Relaxed surfaces of TaAlGe (P3212)

Miller indices refer to the conventional cell with roughly a = 5.0 Å, c = 6.7 Å. A slab's termination, or an adsorbate's site, needn't be the most stable one. Unless it was free, the lattice is the bulk crystal's, which may come from another functional.

A (10-11) slab (9 Al, 9 Ge and 9 Ta atoms), relaxed in r2SCAN with the first 11 atoms held:
27
Lattice="4.9549 0 0 2.4774 8.0582 0 0 0 25.8103" pbc="T T F"
Ge 3.639 1.921 11.096
Al 6.242 7.302 11.082
Al 2.477 4.279 11.617
Al 1.191 1.168 12.293
Ta 3.833 6.519 12.326
Ta 4.955 3.56 12.761
Ta 3.6 0.385 13.537
Ge 6.27 5.77 13.518
Ge 2.477 2.774 14.01
Al 3.764 5.017 14.714
Ge 3.639 7.694 14.728
Al 1.311 0.68 7.585
Al 4.94 6.378 8.095
Al 3.585 3.485 8.702
Ta 3.839 0.694 8.751
Ta 2.472 5.927 9.197
Ta 1.126 2.618 9.816
Ge 3.822 8.03 10.012
Ge 5.019 5.012 10.35
Al 4.98 2.034 15.213
Al 6.186 6.946 15.768
Ta 1.312 4.255 16.035
Ta 2.475 1.244 16.415
Ge 3.738 3.538 17.011
Ta 3.79 6.167 17.154
Ge 4.963 0.593 17.461
Ge 6.273 6.243 18.176

A (10-10) slab (9 Al, 9 Ge and 9 Ta atoms), relaxed in r2SCAN with the first 9 atoms held:
27
Lattice="4.9549 0 0 0 6.8206 0 0 0 26.8958" pbc="T T F"
Al 3.764 2.274 11.741
Al 1.191 4.547 11.741
Ge 2.477 0 12.34
Ta 1.355 2.274 13.211
Ta 3.6 4.547 13.211
Al 0 0 13.804
Ge 3.793 2.274 14.618
Ge 1.162 4.547 14.618
Ta 2.477 0 15.155
Al 1.517 2.111 7.733
Al 3.438 4.709 7.733
Ge 0 0 8.054
Ta 3.927 2.308 8.95
Ta 1.028 4.513 8.95
Al 2.477 0 9.414
Ge 1.359 2.279 10.408
Ge 3.596 4.542 10.408
Ta 0 0 10.834
Al 1.284 2.304 16.069
Al 3.671 4.517 16.069
Ge 0 0 16.485
Ta 3.856 2.235 17.649
Ta 1.099 4.586 17.649
Al 2.477 0 17.914
Ge 1.362 2.166 18.886
Ge 3.593 4.655 18.886
Ta 0 0 19.138

A (11-21) slab (15 Al, 15 Ge and 15 Ta atoms), relaxed in r2SCAN:
45
Lattice="8.4304 0 0 -4.0622 7.3872 0 0 0 25.2094" pbc="T T F"
Ge 1.347 3.412 7.381
Al 0.143 0.402 7.667
Ta 2.954 5.492 7.776
Ge 2.748 0.289 7.938
Al 5.601 5.081 7.876
Ta 3.998 2.779 7.998
Ge 5.959 0.742 8.297
Al 0.338 5.624 8.368
Ta -1.007 3.043 8.481
Ta 1.366 1.722 9.735
Ge 4.401 6.562 9.938
Al 2.897 4.022 10.051
Al 4 0.996 10.238
Ta -1.523 5.793 10.247
Ge 5.453 3.365 10.293
Al 7.302 1.469 10.706
Ta 1.848 6.434 10.667
Ge 0.355 3.974 10.75
Al 1.466 0.002 12.204
Ge 2.909 2.457 12.207
Ta 4.393 4.945 12.164
Ta 5.428 1.658 12.605
Al -1.5 4.198 12.605
Ge -0.063 6.628 12.605
Ta 0.377 2.335 13.046
Al 1.824 4.776 13.005
Ge 3.28 7.222 13.002
Ta 2.908 0.822 14.543
Al 4.36 3.209 14.503
Ge -2.59 5.716 14.459
Ge 6.912 2.502 14.916
Al 5.536 0.087 14.972
Ta -0.092 4.946 14.962
Al 0.289 0.58 15.158
Ge 1.79 3.12 15.271
Ta 3.38 5.517 15.474
Ta 5.681 4.073 16.728
Al -1.136 6.496 16.842
Ge 4.37 1.681 16.913
Ta 7.099 0.945 17.211
Al -0.086 3.459 17.334
Ge 1.458 6.037 17.271
Ta 1.55 1.337 17.433
Al 2.812 3.809 17.542
Ge 4.87 6.314 17.829

A (2-1-11) slab (15 Al, 15 Ge and 15 Ta atoms), relaxed in r2SCAN:
45
Lattice="8.4304 0 0 4.0622 7.3872 0 0 0 24.9004" pbc="T T F"
Al 8.293 5.974 7.442
Ge 2.998 1.022 7.618
Ta 9.81 3.447 7.72
Al 5.277 5.991 7.801
Ge 8.142 1.458 7.914
Ta 6.876 3.74 7.862
Al 4.211 3.29 8.092
Ge 10.966 5.774 8.05
Ta 5.59 0.862 8.167
Al 1.458 1.712 9.88
Ge 8.383 4.248 9.925
Ta 6.948 6.689 9.874
Ta 12.221 7.056 10.009
Al 6.676 2.23 10.171
Ge 5.243 4.638 10.18
Ta 2.598 4.104 10.296
Ge 4.081 1.656 10.402
Al 9.598 6.546 10.469
Ge 1.405 0.098 12.129
Ta 8.383 2.582 12.222
Al 6.974 5.019 12.171
Ge 6.671 0.528 12.45
Ta 5.241 2.946 12.45
Al 3.727 5.505 12.45
Ta 4.045 0.017 12.679
Al 2.589 2.426 12.73
Ge 9.585 4.935 12.772
Al 8.417 0.862 14.431
Ge 6.93 3.34 14.498
Ta 5.499 5.819 14.605
Al 5.176 1.343 14.729
Ge 3.757 3.759 14.72
Ta 10.768 6.197 14.891
Ge 2.586 0.82 14.975
Ta 9.569 3.254 15.026
Al 8.144 5.665 15.021
Ta 6.898 1.636 16.734
Al 5.436 4.014 16.808
Ge 4.066 6.679 16.85
Ta 3.756 1.895 17.038
Ge 9.208 7.074 16.986
Al 2.555 4.381 17.1
Ta 6.662 6.57 17.18
Ge 8.007 3.984 17.282
Al 1.116 1.73 17.458

A (0001) slab (6 Al, 6 Ge and 6 Ta atoms), relaxed in r2SCAN:
18
Lattice="4.9549 0 0 -2.4774 4.291 0 0 0 26.2677" pbc="T T F"
Ge 2.539 3.012 7.364
Al -0.203 1.566 7.469
Ta 2.32 0.24 7.618
Ta 1.356 1.991 9.622
Ge 3.8 0.627 9.752
Al -1.204 3.456 9.799
Ge 1.206 0.633 11.997
Al 1.266 3.454 11.957
Ta 3.674 1.99 12.05
Ta 2.591 0.114 14.217
Al 0.119 1.467 14.311
Ge 2.532 2.93 14.271
Ge 3.835 0.686 16.515
Al -1.118 3.606 16.469
Ta 1.431 2.122 16.646
Ta 3.43 2.162 18.65
Al 1.02 3.684 18.799
Ge 1.138 0.586 18.904

A (10-14) slab (21 Al, 21 Ge and 21 Ta atoms), relaxed in r2SCAN with the first 24 atoms held:
63
Lattice="4.9549 0 0 0 18.4697 0 0 0 25.9986" pbc="T T F"
Al 1.191 15.471 11.147
Ta 3.833 9.277 11.162
Ta 2.477 2.644 11.352
Ge 1.316 7.969 11.682
Ta 3.6 14.105 11.69
Ge 0 1.272 11.897
Al 3.764 6.656 12.204
Ge 1.162 12.797 12.21
Al 2.477 18.381 12.437
Ta 1.355 5.29 12.747
Al 3.668 11.483 12.732
Ta 0 17.126 12.936
Ge 3.793 3.982 13.266
Ta 1.122 10.117 13.275
Ge 2.477 15.754 13.481
Al 1.287 2.668 13.789
Ge 3.639 8.809 13.795
Al 0 14.394 14.022
Ta 3.833 1.302 14.331
Al 1.191 7.495 14.317
Ta 2.477 13.138 14.521
Ta 3.6 6.129 14.86
Ge 1.316 18.464 14.851
Ge 0 11.766 15.066
Al 2.228 0.287 7.398
Al 0.638 11.401 8.02
Ta 4.683 17.764 8.031
Al 0.723 4.603 8.225
Ge 0.763 2.051 8.445
Ge 0.484 8.933 8.422
Ge 1.283 15.7 8.424
Ta 3.09 10.106 8.641
Ta 3.214 3.258 8.743
Al 3.904 14.761 8.972
Al 2.361 7.63 9.369
Ta 1.522 13.326 9.626
Al 3.642 0.861 9.802
Ta 4.818 6.691 9.772
Ge 3.937 12.104 9.983
Ge 2.373 5.234 10.241
Ta 1.186 18.109 10.174
Al 1.398 10.673 10.65
Ge 3.689 16.783 10.568
Al 4.877 3.934 10.857
Ge 1.293 4.759 15.306
Al 3.765 17.124 15.335
Al 2.42 10.365 15.578
Al 3.812 3.398 15.877
Ta 1.326 15.838 15.952
Ta 4.89 9.274 16.145
Ta 1.374 2.216 16.415
Ge 3.754 14.354 16.477
Ge 2.581 7.862 16.816
Al 1.187 13.18 16.948
Ge 3.915 0.697 17.033
Al 0.322 6.706 17.067
Ta 2.787 5.256 17.38
Ta 3.801 11.644 17.389
Al 1.464 18.193 17.483
Ge 0.328 4.243 17.887
Ta 3.978 16.482 17.873
Ge 1.326 10.859 18.013
Ge 1.488 16.001 18.73

A (30-32) slab (24 Al, 24 Ge and 24 Ta atoms), relaxed in r2SCAN with the first 27 atoms held:
72
Lattice="4.9549 0 0 0 22.1888 0 0 0 27.666" pbc="T T F"
Al 1.191 2.246 12.286
Ta 1.122 9.627 12.323
Ge 1.162 17.032 12.302
Ta 0 4.682 12.357
Ge 0 12.061 12.399
Al 0 19.444 12.43
Ge 1.316 6.986 12.742
Al 1.287 14.389 12.726
Ta 1.355 21.77 12.763
Ta 3.6 1.678 13.642
Ge 3.639 9.083 13.621
Al 3.668 16.486 13.605
Ge 2.477 4.111 13.718
Al 2.477 11.495 13.749
Ta 2.477 18.921 13.676
Al 3.764 6.439 14.045
Ta 3.833 13.82 14.082
Ge 3.793 21.226 14.061
Ge 1.162 1.133 14.94
Al 1.191 8.536 14.924
Ta 0 10.972 14.995
Ta 1.122 15.917 14.961
Ge 0 18.351 15.037
Al 0 3.545 15.068
Ta 1.355 5.871 15.401
Ge 1.316 13.276 15.38
Al 1.287 20.679 15.364
Al 1.253 0.744 7.791
Al 2.474 20.697 8.598
Al 3.476 3.82 8.686
Ta 3.791 1.079 8.909
Al 3.774 15.244 9.031
Ta 1.044 3.198 9.626
Al 1.093 18.181 9.665
Ge 0.049 5.703 9.793
Ta 4.937 20.669 9.766
Al 4.916 12.989 9.91
Al 1.528 7.865 10.241
Ta 1.346 15.435 10.186
Ge 1.354 0.663 10.284
Al 3.566 10.27 10.921
Ta 3.593 17.517 10.916
Al 2.479 5.198 11.021
Ge 3.626 2.706 11.059
Ta 2.452 12.731 11.081
Ge 2.519 19.955 11.095
Al 3.761 0.101 11.476
Ta 3.927 7.571 11.459
Ge 3.816 14.941 11.545
Al 3.735 0.562 16.098
Ge 2.482 10.473 16.22
Ge 3.666 15.351 16.277
Al 2.515 17.803 16.344
Ta 2.47 2.964 16.357
Ta 3.611 7.977 16.393
Ge 3.759 5.288 16.516
Al 3.793 12.731 16.702
Ta 3.781 20.141 16.787
Al 1.257 14.781 17.427
Ge 0.018 2.501 17.527
Ge 1.165 7.592 17.54
Ta 1.332 0.02 17.587
Al 4.945 9.954 17.576
Ta 0.015 17.211 17.665
Ge 1.254 19.587 17.862
Ta 1.418 12.118 18.115
Ge 3.811 0.247 18.588
Ta 2.477 9.524 18.688
Ge 2.511 16.761 18.801
Ta 3.807 14.27 18.924
Ge 3.834 11.665 19.318
Ge 1.34 14.533 19.915

A (3-1-22) slab (21 Al, 21 Ge and 21 Ta atoms), relaxed in r2SCAN with the first 24 atoms held:
63
Lattice="8.4304 0 0 -2.6061 11.7445 0 0 0 25.0675" pbc="T T F"
Al 0.689 7.979 10.652
Al 5.068 5.305 10.811
Ta 3.325 7.383 10.881
Ta 6.484 7.71 11.232
Ta 2.145 10.335 11.194
Ge 4.758 9.757 11.361
Ge 6.208 1.037 11.651
Al 0.373 0.398 11.844
Ge -0.467 10.129 11.759
Al -0.767 3.475 12.116
Al 3.612 0.802 12.276
Ta 1.869 2.879 12.346
Ta 5.028 3.206 12.696
Ta 0.689 5.831 12.659
Ge 3.302 5.254 12.826
Ge 2.145 8.278 13.116
Ge 6.507 5.625 13.223
Al 4.741 7.639 13.309
Al 3.602 10.716 13.581
Al -0.45 8.042 13.74
Ta -2.193 10.119 13.81
Ta 7.664 1.327 14.123
Ta 0.966 10.447 14.161
Ge 1.846 0.75 14.291
Al -0.352 2.147 7.619
Al 6.257 5.116 7.798
Al 2.266 2.631 8.012
Ta 0.5 4.765 8.044
Ta -0.709 7.495 8.404
Ta 3.589 5.019 8.473
Ge 1.877 7.013 8.492
Ge 5.118 7.331 8.824
Al 3.472 9.509 8.93
Ge 0.527 10.001 8.902
Al 4.655 0.679 9.186
Al -2.058 9.849 9.263
Ta 7.363 0.264 9.439
Ta 1.976 0.499 9.741
Ta 6.235 3.065 9.673
Ge 0.404 2.616 10.011
Ge -0.749 5.507 10.239
Ge 3.621 2.937 10.262
Al 1.844 4.923 10.423
Ge 5.028 1.103 14.557
Ge 0.771 3.822 14.576
Al 3.313 3.095 14.74
Al 2.128 6.296 14.866
Al 6.465 3.613 15.085
Ta 4.68 5.584 15.363
Ta 3.625 8.614 15.526
Ta -0.451 5.95 15.634
Ge 6.15 7.845 15.604
Ge 5.041 11.011 16.045
Ge 0.837 8.384 16.1
Al -0.663 10.654 16.37
Al 0.896 1.56 16.635
Ta 3.535 1.153 16.673
Al 2.376 10.699 16.665
Ta 6.46 1.456 16.826
Ta 2.27 4.269 16.883
Ge 4.734 3.441 17.105
Ge -0.363 3.695 17.147
Ge 2.832 6.779 17.233

A (10-15) slab (24 Al, 24 Ge and 24 Ta atoms), relaxed in r2SCAN with the first 27 atoms held:
72
Lattice="4.9549 0 0 2.4774 22.5133 0 0 0 25.1137" pbc="T T F"
Ge 1.162 2.017 10.73
Ta 3.833 17.004 10.737
Ge 4.955 8.967 10.907
Al 3.668 0.67 11.159
Ge 6.27 15.663 11.164
Al 2.477 7.572 11.35
Al 3.764 14.315 11.592
Ta 3.6 21.782 11.604
Ta 4.955 6.284 11.759
Ta 6.31 12.915 12.037
Ge 6.117 20.441 12.03
Ge 2.477 4.877 12.207
Ge 3.793 11.573 12.464
Al 3.668 19.094 12.459
Al 4.955 3.482 12.65
Al 1.287 10.226 12.892
Ta 6.077 17.693 12.904
Ta 2.477 2.195 13.059
Ta 3.833 8.825 13.337
Ge 3.639 16.351 13.33
Ge 4.955 0.788 13.507
Ge 1.316 7.484 13.764
Al 6.146 15.004 13.759
Al 4.955 21.906 13.95
Al 3.764 6.137 14.192
Ta 3.6 13.603 14.204
Ta 2.477 20.618 14.359
Al 4.369 3.945 7.662
Al 5.649 19.375 7.721
Ge 5.634 10.174 7.789
Ta 3.048 11.127 7.947
Ge 5.484 16.893 7.923
Ta 1.852 2.821 8.293
Ta 3.13 18.051 8.277
Ge 3.961 1.14 8.502
Al 3.788 8.651 8.588
Al 2.384 15.532 8.845
Al 1.583 0.114 8.973
Ta 1.27 7.69 9.056
Ta 4.841 14.622 9.233
Ge 3.693 6.195 9.319
Ge 2.367 13.068 9.493
Ta 6.575 21.13 9.505
Ge 4.02 19.938 9.732
Al 1.153 4.889 9.785
Al 4.886 11.769 9.944
Ta 3.613 3.382 10.285
Al 6.361 18.419 10.312
Ta 2.415 10.281 10.379
Ge 6.236 12.2 14.556
Ta 1.331 4.731 14.72
Ge 4.931 19.239 14.716
Ge 3.74 3.422 15
Al 3.777 10.81 15.028
Al 2.402 17.767 15.217
Al 1.376 1.863 15.524
Ta 1.333 9.585 15.499
Ta 4.871 16.674 15.708
Ta 3.911 0.567 15.911
Ge 3.684 8.106 15.995
Al 1.05 6.99 16.339
Ge 2.601 15.196 16.297
Al 5.269 14.051 16.442
Ge 3.887 21.832 16.425
Ta 3.562 5.382 16.693
Ta 2.777 12.572 16.662
Al 6.114 20.46 16.722
Ge 5.27 11.527 17.089
Ta 3.763 19.022 17.059
Al 4.536 2.839 17.319
Ge 1.186 4.806 17.58
Ge 6.248 18.073 17.61

A (10-15) slab (24 Al, 24 Ge and 24 Ta atoms), relaxed in r2SCAN with the first 27 atoms held:
72
Lattice="4.9549 0 0 2.4774 22.5133 0 0 0 25.0482" pbc="T T F"
Ta 2.477 2.195 10.651
Ta 3.833 8.825 10.929
Ge 3.639 16.351 10.922
Ge 4.955 0.788 11.098
Ge 1.316 7.484 11.355
Al 6.146 15.004 11.35
Al 4.955 21.906 11.542
Al 3.764 6.137 11.783
Ta 3.6 13.603 11.795
Ta 2.477 20.618 11.951
Ta 1.355 4.736 12.229
Ge 6.117 12.262 12.222
Ge 4.955 19.212 12.398
Ge 3.793 3.394 12.655
Al 3.668 10.915 12.65
Al 2.477 17.817 12.842
Al 1.287 2.047 13.083
Ta 1.122 9.514 13.095
Ta 4.955 16.529 13.251
Ta 3.833 0.646 13.529
Ge 3.639 8.173 13.522
Ge 2.477 15.122 13.698
Al 1.191 6.825 13.95
Ge 3.793 21.818 13.955
Al 4.955 13.727 14.142
Ta 3.6 5.425 14.395
Al 6.242 20.471 14.383
Ge 3.66 19.567 7.63
Al 0.732 4.317 7.7
Al 5.634 11.167 7.934
Al 6.241 18.292 7.86
Ge 0.903 1.793 8.14
Ta 3.271 3.018 8.168
Ge 5.451 8.676 8.179
Ta 3.792 17.094 8.419
Ta 3.102 9.857 8.479
Ge 6.296 15.606 8.641
Al 3.685 0.46 8.893
Al 2.386 7.321 9.027
Al 4.063 14.429 9.183
Ta 3.652 21.769 9.183
Ta 4.842 6.331 9.367
Ge 6.157 20.435 9.568
Ge 2.403 4.879 9.747
Ta 1.61 12.959 9.695
Ge 4.004 11.735 9.944
Al 3.667 19.079 10.152
Al 4.911 3.496 10.28
Al 1.406 10.25 10.517
Ta 6.101 17.689 10.493
Ta 2.416 12.449 14.668
Ge 1.293 4.021 14.761
Ta 3.807 19.102 14.885
Ge 4.913 10.988 14.994
Al 3.806 2.631 15.232
Ge 6.261 17.58 15.31
Al 2.431 9.599 15.448
Ta 1.368 1.398 15.673
Al 3.814 16.319 15.699
Ta 4.895 8.364 15.811
Ta 6.471 14.773 16.057
Ge 6.373 22.385 16.201
Ge 2.491 7.066 16.404
Al 3.912 21.364 16.565
Al 5.278 5.83 16.679
Ta 2.828 4.44 16.841
Ge 3.989 14.04 16.822
Ta 6.436 19.624 16.847
Ta 3.319 11.526 17.046
Al 5.809 12.241 17.096
Ge 0.392 3.338 17.271
Ge 3.946 19.111 17.669

A (10-14) slab (21 Al, 21 Ge and 21 Ta atoms), relaxed in r2SCAN with the first 24 atoms held:
63
Lattice="4.9549 0 0 0 18.4697 0 0 0 25.7651" pbc="T T F"
Al 3.668 0.989 10.914
Ta 1.355 13.265 10.929
Ta 0 6.631 11.118
Ge 3.793 11.957 11.448
Ta 1.122 18.093 11.457
Ge 2.477 5.26 11.663
Al 1.287 10.643 11.97
Ge 3.639 16.785 11.977
Al 0 3.899 12.204
Ta 3.833 9.277 12.513
Al 1.191 15.471 12.499
Ta 2.477 2.644 12.703
Ge 1.316 7.969 13.033
Ta 3.6 14.105 13.041
Ge 0 1.272 13.248
Al 3.764 6.656 13.555
Ge 1.162 12.797 13.561
Al 2.477 18.381 13.789
Ta 1.355 5.29 14.098
Al 3.668 11.483 14.083
Ta 0 17.126 14.288
Ge 3.793 3.982 14.618
Ta 1.122 10.117 14.626
Ge 2.477 15.754 14.833
Al 3.151 15.4 7.779
Ta 1.508 2.768 8.034
Al 3.267 8.662 8.013
Ge 2.977 12.934 8.16
Ge 3.921 1.345 8.257
Ta 0.635 14.11 8.405
Ge 3.416 6.199 8.636
Ta 0.861 7.417 8.568
Al 1.594 0.214 8.791
Al 4.843 11.635 9.117
Al 1.181 4.907 9.438
Ta 4.081 17.31 9.402
Ta 2.343 10.705 9.549
Ta 3.626 3.611 9.706
Ge 1.51 16.089 9.75
Ge 4.889 9.279 10.065
Al 3.887 14.652 10.408
Ge 1.238 2.256 10.473
Al 2.457 7.907 10.658
Al 1.255 2.664 15.096
Ge 3.65 8.793 15.064
Al 4.942 14.41 15.288
Al 1.298 7.467 15.626
Ta 3.762 1.392 15.686
Ta 2.496 13.227 15.98
Ta 3.765 6.255 16.245
Ge 1.239 18.405 16.198
Ge 4.651 11.285 16.59
Al 3.677 17.256 16.715
Ge 1.416 4.687 16.773
Al 2.333 10.146 16.998
Ta 1.3 15.735 17.136
Al 3.947 3.709 17.264
Ta 4.789 8.685 17.408
Ta 1.547 1.992 17.64
Al 0.412 13.27 17.755
Ge 3.717 15.078 17.893
Ge 2.286 7.773 18.08
Ge 4 1.505 18.49

A (3-1-21) slab (21 Al, 21 Ge and 21 Ta atoms), relaxed in r2SCAN with the first 24 atoms held:
63
Lattice="8.4304 0 0 1.15 10.9019 0 0 0 26.0437" pbc="T T F"
Ta 1.426 4.436 11.19
Ge 2.606 6.842 11.272
Ta 6.698 4.877 11.379
Ge 2.906 2.01 11.682
Al 4.062 4.424 11.829
Ge 8.131 2.51 11.896
Al 5.529 10.492 12.184
Ta 5.518 2.049 12.282
Al 1.14 0.133 12.416
Ta 6.945 8.121 12.768
Ge 8.124 10.527 12.85
Ta 3.786 8.562 12.957
Ge 8.424 5.695 13.26
Al 1.15 8.109 13.407
Ge 5.219 6.195 13.474
Al 1.467 3.275 13.761
Ta 2.606 5.734 13.86
Al 6.658 3.818 13.994
Ta 2.882 0.905 14.346
Ge 4.062 3.311 14.428
Ta 8.154 1.346 14.534
Ge 5.512 9.381 14.838
Al 5.518 0.892 14.985
Ge 2.307 9.88 15.052
Al 3.763 10.453 7.84
Al 6.978 10.453 7.795
Ge 1.17 10.369 8.115
Ta 8.348 8.039 8.234
Ta 5.391 8.333 8.332
Ge 1.512 5.625 8.636
Al 2.723 7.939 8.618
Ge 6.693 6.099 8.817
Al 2.824 3.238 9.006
Ta 4.132 5.627 9.22
Al 8.145 3.438 9.296
Ta 4.262 0.762 9.65
Ge 5.435 3.182 9.693
Ta 1.285 1.153 9.767
Al 6.989 0.829 10.115
Ge 6.924 9.25 10.231
Ge 3.79 9.666 10.403
Ta 1.142 9.226 10.638
Al 8.445 6.78 10.68
Al 5.203 7.346 10.892
Al 6.954 6.959 15.307
Ta 8.12 9.444 15.402
Al 3.741 7.477 15.548
Ge 1.119 7.054 15.838
Ta 8.411 4.623 16.024
Ta 5.232 5.031 16.202
Ge 1.492 2.192 16.418
Ge 6.613 2.705 16.495
Al 2.615 4.607 16.497
Ta 4.101 2.158 16.88
Al 4.021 10.523 16.938
Al 8.303 0.134 17.207
Ta 5.45 8.168 17.439
Ge 6.594 10.683 17.468
Ta 2.265 8.54 17.649
Ge 7.036 6.061 17.869
Al 8.072 8.591 18.12
Ge 3.677 6.343 18.208
Ta 1.127 6.166 18.341

A (10-13) slab (18 Al, 18 Ge and 18 Ta atoms), relaxed in r2SCAN with the first 21 atoms held:
54
Lattice="4.9549 0 0 2.4774 14.5684 0 0 0 27.2342" pbc="T T F"
Al 1.287 3.601 11.468
Al 6.146 8.457 11.468
Ge 4.955 12.784 11.748
Ta 3.833 2.302 12.156
Ta 3.6 7.159 12.156
Al 2.477 11.491 12.434
Ge 1.316 1.059 12.815
Ge 1.162 5.915 12.815
Ta 4.955 10.297 13.066
Al 3.668 4.666 13.477
Al 6.242 14.378 13.477
Ge 2.477 8.993 13.757
Ta 1.122 3.367 14.165
Ta 3.833 13.079 14.165
Al 4.955 7.699 14.443
Ge 3.639 2.123 14.824
Ge 6.27 11.835 14.824
Ta 2.477 6.505 15.075
Al 1.191 0.874 15.486
Al 3.764 10.586 15.486
Ge 4.955 5.201 15.766
Al 2.216 11.44 7.421
Al 3.257 1.271 7.728
Ta 4.683 10.415 8.091
Ta 3.282 14.48 8.384
Al 4.766 4.495 8.457
Ge 5.797 13.332 8.461
Ge 6.092 8.35 8.762
Ta 2.36 3.41 9.119
Al 3.784 7.283 9.364
Ge 4.903 2.062 9.659
Al 3.627 12.138 9.707
Ta 1.357 6.061 10.135
Ta 6.111 10.958 10.213
Al 2.398 0.786 10.427
Ge 3.661 9.643 10.72
Ge 3.773 4.865 10.828
Ta 2.432 14.085 10.988
Ta 6.317 9.259 16.231
Ta 6.08 14.147 16.173
Al 2.417 3.842 16.436
Ge 3.709 12.891 16.75
Ge 3.823 8.038 16.974
Ta 4.887 2.782 17.128
Al 6.363 11.719 17.294
Al 1.198 6.734 17.463
Ge 2.482 1.349 17.903
Ta 3.83 5.267 18.11
Ta 3.847 10.554 18.236
Al 0.168 0.124 18.377
Ge 1.344 4.543 18.799
Ta 4.966 13.108 19.024
Ge 6.294 10.078 19.167
Ge 2.509 12.518 19.867

A (21-32) slab (21 Al, 21 Ge and 21 Ta atoms), relaxed in r2SCAN with the first 25 atoms held:
63
Lattice="8.4304 0 0 2.6061 11.7445 0 0 0 25.215" pbc="T T F"
Al 3.679 9.181 10.708
Ta 9.09 4.034 10.8
Al 2.596 5.93 10.924
Ge 2.139 1.616 11.327
Ta 5.135 6.826 11.251
Ta 4.092 3.45 11.426
Ge 6.591 4.379 11.708
Al 6.218 10.943 11.844
Ge 5.525 1.075 11.906
Al 8.047 1.941 12.173
Ta 7.634 8.538 12.265
Al 9.57 10.434 12.389
Ta 3.679 11.33 12.715
Ge 9.113 6.12 12.792
Ta 2.636 7.954 12.891
Ge 5.135 8.883 13.172
Al 2.156 3.702 13.309
Ge 4.069 5.579 13.371
Al 6.591 6.445 13.638
Ta 3.572 1.298 13.729
Al 5.508 3.193 13.854
Ta 8.047 4.089 14.18
Ge 7.657 10.624 14.257
Ta 7.004 0.713 14.355
Ge 1.073 1.642 14.637
Al 5.083 9.122 7.676
Al 8.085 8.712 7.941
Al 7.519 0.392 7.987
Ta 6.329 6.759 8.143
Ta 2.221 9.558 8.425
Ge 7.577 4.453 8.493
Ta 9.496 6.357 8.518
Ge 3.696 7.009 8.509
Ge 2.524 4.087 8.922
Al 0.988 1.984 8.989
Al 5.081 4.72 9.303
Ta 4.597 11.206 9.323
Al 4.024 1.343 9.495
Ta 6.682 2.317 9.822
Ta 8.257 10.773 9.837
Ge 6.274 8.925 9.919
Ge 10.673 11.64 10.408
Al 7.707 6.44 10.499
Ge 9.567 8.325 10.461
Al 9.112 8.214 14.723
Ge 2.617 10.102 14.815
Al 5.177 10.881 14.983
Ta 2.123 5.793 15.234
Al 4.044 7.772 15.177
Ta 6.597 8.585 15.67
Ge 3.577 3.376 15.807
Ta 5.476 5.381 15.89
Ge 7.963 6.203 15.976
Al 5.063 0.957 16.178
Ge 6.784 3.019 16.288
Al 0.985 3.352 16.489
Ta 9.125 10.2 16.617
Al 8.31 0.575 16.859
Ta 2.509 1.033 16.93
Ge 2.084 7.926 17.045
Ta 4.052 9.975 17.168
Ge 6.674 10.645 17.549
Ge 4.705 7.371 17.557

A (2-1-15) slab (27 Al, 27 Ge and 27 Ta atoms), relaxed in r2SCAN:
81
Lattice="8.5821 0 0 4.291 14.1408 0 0 0 24.9703" pbc="T T F"
Ge 5.041 0.296 7.333
Al 1.771 5.768 7.65
Al 8.275 1.065 7.691
Ta 2.623 1.207 7.802
Ge 7.198 5.244 7.795
Ge 4.441 10.671 7.768
Ta 4.531 5.682 7.882
Ta 10.59 9.933 8.039
Al 7.88 9.672 8.065
Ge 5.251 13.175 8.544
Al 7.912 12.802 8.628
Ge 2.969 3.589 8.668
Ta 10.975 12.906 8.664
Al 5.758 3.358 8.857
Ta 8.839 3.434 8.874
Ge 9.158 7.6 9.091
Al 3.409 7.732 9.069
Ta 6.274 7.439 9.242
Ta 6.27 10.945 9.795
Ge 9.242 10.919 9.948
Ta 4.297 1.072 9.987
Ge 7.142 1.063 10.034
Al 3.532 10.745 10.089
Al 1.43 1.191 10.15
Ta 2.037 5.437 10.38
Ge 4.9 5.371 10.425
Al 7.79 5.404 10.373
Ge 4.916 8.74 11.108
Al 7.778 8.748 11.078
Ta 10.594 8.761 11.122
Ta 4.381 13.058 11.208
Al 10.011 13.069 11.211
Ge 7.217 13.04 11.266
Al 3.463 3.238 11.496
Ta 6.304 3.157 11.516
Ge 9.182 3.266 11.519
Ta 6.338 6.662 12.234
Al 3.52 6.587 12.344
Ge 9.173 6.634 12.307
Al 5.724 10.897 12.485
Ta 8.637 10.897 12.485
Ge 11.428 10.897 12.485
Al 7.811 1.066 12.626
Ta 2.047 0.991 12.736
Ge 4.882 1.019 12.664
Ge 4.891 4.387 13.452
Al 7.754 4.416 13.475
Ta 2.013 4.497 13.455
Ge 7.218 8.754 13.704
Ta 4.382 8.737 13.763
Al 10.011 8.725 13.759
Ta 10.594 13.033 13.848
Al 7.778 13.047 13.892
Ge 4.915 13.054 13.862
Ge 9.191 2.283 14.545
Al 3.499 2.249 14.597
Ta 6.328 2.217 14.59
Al 5.721 6.462 14.82
Ge 2.851 6.59 14.937
Al 3.532 11.049 14.881
Ta 8.588 6.582 14.983
Ge 9.243 10.875 15.022
Ta 6.27 10.849 15.175
Ta 1.983 0.214 15.728
Ge 4.866 0.053 15.879
Al 11.991 14.063 15.9
Ta 4.548 4.219 16.096
Al 1.466 4.295 16.114
Ge 7.26 4.064 16.303
Ta 10.975 8.888 16.306
Al 7.912 8.993 16.343
Ge 5.251 8.619 16.426
Ta 10.591 11.863 16.931
Al 7.881 12.12 16.905
Ta 8.822 1.971 17.089
Ge 2.907 2.409 17.174
Ta 6.914 6.446 17.168
Ge 4.441 11.122 17.202
Al 6.063 1.884 17.321
Al 3.984 6.588 17.279
Ge 9.332 7.357 17.638
